Relaxed structures from a DFT study of SiH2I2 adsorbed on Si-terminated IrSi(011) (axes b < a < c)

They can include metastable forms and reference structures, such as a clean host or a free molecule. Learned potentials proposed many of the starting structures, and made any amorphous part.

A slab (H2I2Ir48Si49), relaxed in rev-vdW-DF2 with the first 48 atoms held:
101
Lattice="13.176 0 0 -5.5698 11.9409 0 0 0 25" pbc="T T F"
Si 6.923 2.416 6
Si -0.296 2.818 6
Si 2.237 5.401 6
Si 8.194 5.803 6
Si -2.449 8.386 6
Si 3.507 8.788 6
Si 6.04 11.371 6
Si -1.179 11.774 6
Ir 0.398 0.6 6.788
Ir 4.62 2.107 6.788
Ir 8.888 3.585 6.788
Ir -0.066 5.092 6.788
Ir 4.201 6.571 6.788
Ir 8.423 8.078 6.788
Ir -0.485 9.556 6.788
Ir 3.737 11.063 6.788
Ir 6.696 0.194 7.05
Ir 10.963 1.672 7.05
Ir 2.009 3.179 7.05
Ir 6.277 4.657 7.05
Ir -2.677 6.164 7.05
Ir 1.59 7.643 7.05
Ir 5.812 9.15 7.05
Ir -3.096 10.628 7.05
Si 2.703 0.961 7.837
Si 8.66 1.364 7.837
Si 11.193 3.947 7.837
Si 3.973 4.349 7.837
Si 6.506 6.932 7.837
Si -0.713 7.334 7.837
Si 1.82 9.917 7.837
Si 7.777 10.319 7.837
Si 12.434 0.724 8.916
Si 5.215 1.126 8.916
Si 7.747 3.709 8.916
Si 0.528 4.111 8.916
Si 3.061 6.694 8.916
Si 9.018 7.096 8.916
Si -1.625 9.68 8.916
Si 4.331 10.082 8.916
Ir 10.131 0.415 9.704
Ir 1.222 1.894 9.704
Ir 5.444 3.401 9.704
Ir 9.712 4.879 9.704
Ir 0.758 6.386 9.704
Ir 5.025 7.864 9.704
Ir -3.929 9.371 9.704
Ir 0.339 10.849 9.704
Ir 7.526 1.507 9.912
Ir -1.373 2.98 9.907
Ir 2.839 4.491 9.914
Ir 7.115 5.964 9.914
Ir -1.85 7.473 9.911
Ir 2.428 8.948 9.911
Ir 6.642 10.461 9.913
Ir -2.259 11.936 9.915
Si 9.511 2.654 10.739
Si 4.821 5.639 10.749
Si 7.317 8.245 10.749
Si 0.135 8.622 10.742
Si 2.63 11.229 10.744
Si -4.553 11.609 10.75
Si 3.512 2.276 10.75
Si -1.173 5.26 10.751
Si 0.125 2.162 11.882
Si 6.146 2.516 11.88
Si 8.614 5.151 11.886
Si 1.465 5.502 11.885
Si 3.925 8.13 11.883
Si -3.224 8.487 11.883
Si -0.761 11.117 11.887
Si 5.269 11.473 11.887
Ir 6.862 0.304 12.59
Ir 10.994 1.873 12.58
Ir 2.176 3.291 12.603
Ir 6.309 4.853 12.601
Ir -2.512 6.276 12.606
Ir 1.619 7.84 12.595
Ir 5.976 9.262 12.599
Ir -3.066 10.825 12.6
Ir 4.21 1.364 12.819
Ir 8.382 2.898 12.797
Ir -0.472 4.35 12.813
Ir 3.703 5.888 12.813
Ir 8.015 7.338 12.815
Ir -0.988 8.871 12.797
Ir 3.327 10.319 12.806
Ir 7.502 11.859 12.815
Si 9.113 0.667 13.42
Si 1.875 1.077 13.422
Si 4.427 3.65 13.42
Si 10.364 4.055 13.413
Si -0.257 6.634 13.42
Si 5.68 7.048 13.418
Si 8.229 9.622 13.42
Si 0.993 10.031 13.428
H 6.281 1.25 15.278
Si 6.75 0.626 16.549
I 0.438 10.21 16.521
I 9.222 0.724 16.567
H 6.265 1.234 17.817

A slab (H2I2Ir48Si49), relaxed in rev-vdW-DF2 with the first 48 atoms held:
101
Lattice="13.176 0 0 -5.5698 11.9409 0 0 0 25" pbc="T T F"
Si 6.923 2.416 6
Si -0.296 2.818 6
Si 2.237 5.401 6
Si 8.194 5.803 6
Si -2.449 8.386 6
Si 3.507 8.788 6
Si 6.04 11.371 6
Si -1.179 11.774 6
Ir 0.398 0.6 6.788
Ir 4.62 2.107 6.788
Ir 8.888 3.585 6.788
Ir -0.066 5.092 6.788
Ir 4.201 6.571 6.788
Ir 8.423 8.078 6.788
Ir -0.485 9.556 6.788
Ir 3.737 11.063 6.788
Ir 6.696 0.194 7.05
Ir 10.963 1.672 7.05
Ir 2.009 3.179 7.05
Ir 6.277 4.657 7.05
Ir -2.677 6.164 7.05
Ir 1.59 7.643 7.05
Ir 5.812 9.15 7.05
Ir -3.096 10.628 7.05
Si 2.703 0.961 7.837
Si 8.66 1.364 7.837
Si 11.193 3.947 7.837
Si 3.973 4.349 7.837
Si 6.506 6.932 7.837
Si -0.713 7.334 7.837
Si 1.82 9.917 7.837
Si 7.777 10.319 7.837
Si 12.434 0.724 8.916
Si 5.215 1.126 8.916
Si 7.747 3.709 8.916
Si 0.528 4.111 8.916
Si 3.061 6.694 8.916
Si 9.018 7.096 8.916
Si -1.625 9.68 8.916
Si 4.331 10.082 8.916
Ir 10.131 0.415 9.704
Ir 1.222 1.894 9.704
Ir 5.444 3.401 9.704
Ir 9.712 4.879 9.704
Ir 0.758 6.386 9.704
Ir 5.025 7.864 9.704
Ir -3.929 9.371 9.704
Ir 0.339 10.849 9.704
Ir 7.524 1.503 9.912
Ir -1.376 2.975 9.91
Ir 2.839 4.49 9.912
Ir 7.11 5.962 9.909
Ir -1.846 7.478 9.899
Ir 2.426 8.95 9.915
Ir 6.644 10.458 9.916
Ir -2.258 11.935 9.911
Si 3.516 2.274 10.748
Si 9.506 2.652 10.746
Si -1.165 5.258 10.729
Si 4.818 5.641 10.746
Si -4.552 11.609 10.746
Si 7.322 8.235 10.767
Si 0.129 8.625 10.758
Si 2.631 11.231 10.751
Si 0.124 2.161 11.88
Si 6.153 2.521 11.882
Si 8.605 5.156 11.88
Si 1.468 5.509 11.881
Si 3.923 8.139 11.88
Si -3.221 8.494 11.877
Si -0.755 11.124 11.884
Si 5.27 11.475 11.884
Ir -2.499 6.278 12.54
Ir 6.867 0.312 12.606
Ir 10.991 1.874 12.599
Ir 2.177 3.296 12.595
Ir 6.308 4.865 12.596
Ir 1.619 7.844 12.61
Ir 5.986 9.262 12.611
Ir -3.062 10.835 12.597
Ir 4.216 1.372 12.817
Ir 8.389 2.916 12.804
Ir -0.475 4.343 12.798
Ir 3.699 5.889 12.812
Ir -0.989 8.879 12.83
Ir 3.334 10.325 12.816
Ir 7.505 11.867 12.813
Ir 8.027 7.339 12.878
Si 9.119 0.672 13.423
Si 1.88 1.085 13.416
Si 4.429 3.655 13.42
Si 10.375 4.072 13.428
Si -0.263 6.626 13.406
Si 5.666 7.056 13.415
Si 8.232 9.647 13.413
Si 0.998 10.038 13.42
H 8.452 6.723 14.797
Si 9.065 6.665 16.197
I -2.397 8.4 16.417
I 10.007 4.37 16.454
H 8.077 6.832 17.298

A slab (H2I2Ir48Si49), relaxed in rev-vdW-DF2 with the first 48 atoms held:
101
Lattice="13.176 0 0 -5.5698 11.9409 0 0 0 25" pbc="T T F"
Si 6.923 2.416 6
Si -0.296 2.818 6
Si 2.237 5.401 6
Si 8.194 5.803 6
Si -2.449 8.386 6
Si 3.507 8.788 6
Si 6.04 11.371 6
Si -1.179 11.774 6
Ir 0.398 0.6 6.788
Ir 4.62 2.107 6.788
Ir 8.888 3.585 6.788
Ir -0.066 5.092 6.788
Ir 4.201 6.571 6.788
Ir 8.423 8.078 6.788
Ir -0.485 9.556 6.788
Ir 3.737 11.063 6.788
Ir 6.696 0.194 7.05
Ir 10.963 1.672 7.05
Ir 2.009 3.179 7.05
Ir 6.277 4.657 7.05
Ir -2.677 6.164 7.05
Ir 1.59 7.643 7.05
Ir 5.812 9.15 7.05
Ir -3.096 10.628 7.05
Si 2.703 0.961 7.837
Si 8.66 1.364 7.837
Si 11.193 3.947 7.837
Si 3.973 4.349 7.837
Si 6.506 6.932 7.837
Si -0.713 7.334 7.837
Si 1.82 9.917 7.837
Si 7.777 10.319 7.837
Si 12.434 0.724 8.916
Si 5.215 1.126 8.916
Si 7.747 3.709 8.916
Si 0.528 4.111 8.916
Si 3.061 6.694 8.916
Si 9.018 7.096 8.916
Si -1.625 9.68 8.916
Si 4.331 10.082 8.916
Ir 10.131 0.415 9.704
Ir 1.222 1.894 9.704
Ir 5.444 3.401 9.704
Ir 9.712 4.879 9.704
Ir 0.758 6.386 9.704
Ir 5.025 7.864 9.704
Ir -3.929 9.371 9.704
Ir 0.339 10.849 9.704
Ir 7.526 1.507 9.905
Ir -1.376 2.975 9.912
Ir 2.84 4.49 9.913
Ir 7.114 5.963 9.915
Ir -1.849 7.473 9.907
Ir 2.426 8.949 9.913
Ir 6.643 10.462 9.911
Ir -2.258 11.934 9.912
Si 3.515 2.273 10.747
Si 9.506 2.653 10.749
Si -1.173 5.259 10.738
Si 7.319 8.245 10.743
Si 2.631 11.231 10.738
Si -4.55 11.608 10.748
Si 4.82 5.638 10.751
Si 0.123 8.626 10.755
Si 0.122 2.151 11.88
Si 6.15 2.518 11.881
Si 8.61 5.141 11.884
Si 1.467 5.498 11.883
Si 3.917 8.121 11.881
Si -3.218 8.485 11.876
Si -0.763 11.106 11.89
Si 5.27 11.474 11.883
Ir 6.866 0.305 12.573
Ir 10.992 1.867 12.601
Ir 2.174 3.285 12.597
Ir 6.305 4.853 12.603
Ir -2.511 6.269 12.583
Ir 1.609 7.839 12.591
Ir 5.975 9.255 12.586
Ir -3.069 10.823 12.6
Ir 4.213 1.359 12.81
Ir 8.385 2.901 12.813
Ir -0.476 4.338 12.793
Ir 3.698 5.883 12.818
Ir 8.016 7.332 12.808
Ir 3.331 10.313 12.799
Ir 7.502 11.855 12.812
Ir -0.989 8.865 12.855
Si 9.11 0.657 13.412
Si 1.877 1.074 13.419
Si 4.426 3.643 13.419
Si 10.365 4.062 13.418
Si -0.253 6.608 13.429
Si 5.678 7.046 13.418
Si 8.226 9.615 13.415
Si 1.014 10.034 13.428
H -1.76 8.932 14.758
Si -1.294 8.832 16.219
I 0.443 10.554 16.549
I -0.318 6.578 16.558
H -2.348 9.031 17.254

A slab (H2I2Ir48Si49), relaxed in rev-vdW-DF2 with the first 48 atoms held:
101
Lattice="13.176 0 0 -5.5698 11.9409 0 0 0 25" pbc="T T F"
Si 6.923 2.416 6
Si -0.296 2.818 6
Si 2.237 5.401 6
Si 8.194 5.803 6
Si -2.449 8.386 6
Si 3.507 8.788 6
Si 6.04 11.371 6
Si -1.179 11.774 6
Ir 0.398 0.6 6.788
Ir 4.62 2.107 6.788
Ir 8.888 3.585 6.788
Ir -0.066 5.092 6.788
Ir 4.201 6.571 6.788
Ir 8.423 8.078 6.788
Ir -0.485 9.556 6.788
Ir 3.737 11.063 6.788
Ir 6.696 0.194 7.05
Ir 10.963 1.672 7.05
Ir 2.009 3.179 7.05
Ir 6.277 4.657 7.05
Ir -2.677 6.164 7.05
Ir 1.59 7.643 7.05
Ir 5.812 9.15 7.05
Ir -3.096 10.628 7.05
Si 2.703 0.961 7.837
Si 8.66 1.364 7.837
Si 11.193 3.947 7.837
Si 3.973 4.349 7.837
Si 6.506 6.932 7.837
Si -0.713 7.334 7.837
Si 1.82 9.917 7.837
Si 7.777 10.319 7.837
Si 12.434 0.724 8.916
Si 5.215 1.126 8.916
Si 7.747 3.709 8.916
Si 0.528 4.111 8.916
Si 3.061 6.694 8.916
Si 9.018 7.096 8.916
Si -1.625 9.68 8.916
Si 4.331 10.082 8.916
Ir 10.131 0.415 9.704
Ir 1.222 1.894 9.704
Ir 5.444 3.401 9.704
Ir 9.712 4.879 9.704
Ir 0.758 6.386 9.704
Ir 5.025 7.864 9.704
Ir -3.929 9.371 9.704
Ir 0.339 10.849 9.704
Ir 7.518 1.497 9.905
Ir -1.386 2.971 9.945
Ir 2.838 4.487 9.914
Ir 7.113 5.963 9.913
Ir -1.854 7.472 9.911
Ir 2.423 8.937 9.903
Ir 6.655 10.477 9.941
Ir -2.256 11.933 9.9
Si 3.519 2.266 10.733
Si 9.483 2.656 10.732
Si -1.18 5.267 10.723
Si 4.819 5.636 10.734
Si 0.131 8.621 10.735
Si 2.619 11.225 10.723
Si -4.543 11.616 10.727
Si 7.301 8.245 10.755
Si 0.095 2.09 11.865
Si 6.143 2.469 11.881
Si 8.586 5.107 11.87
Si 1.444 5.459 11.88
Si 3.917 8.08 11.876
Si -3.267 8.448 11.882
Si -0.795 11.074 11.876
Si 5.225 11.426 11.866
Ir -3.124 10.784 12.538
Ir 6.835 0.253 12.589
Ir 2.133 3.223 12.57
Ir 6.289 4.809 12.575
Ir -2.539 6.25 12.58
Ir 1.596 7.802 12.576
Ir 5.947 9.199 12.603
Ir 11.006 1.804 12.668
Ir 3.299 10.27 12.746
Ir 4.191 1.325 12.793
Ir 8.382 2.845 12.813
Ir -0.507 4.31 12.757
Ir 3.678 5.834 12.79
Ir 7.989 7.29 12.799
Ir -1.021 8.831 12.785
Ir 7.43 11.749 12.942
Si 1.876 1.006 13.394
Si 4.4 3.603 13.394
Si 10.313 4.067 13.409
Si -0.281 6.586 13.393
Si 5.653 7 13.432
Si 0.958 9.989 13.411
Si 9.063 0.6 13.487
Si 8.233 9.54 13.552
H 11.261 1.899 14.247
Si 6.829 11.835 15.164
I 4.324 11.698 16.034
H -0.384 0.95 16.154
I 8.006 9.769 16.351
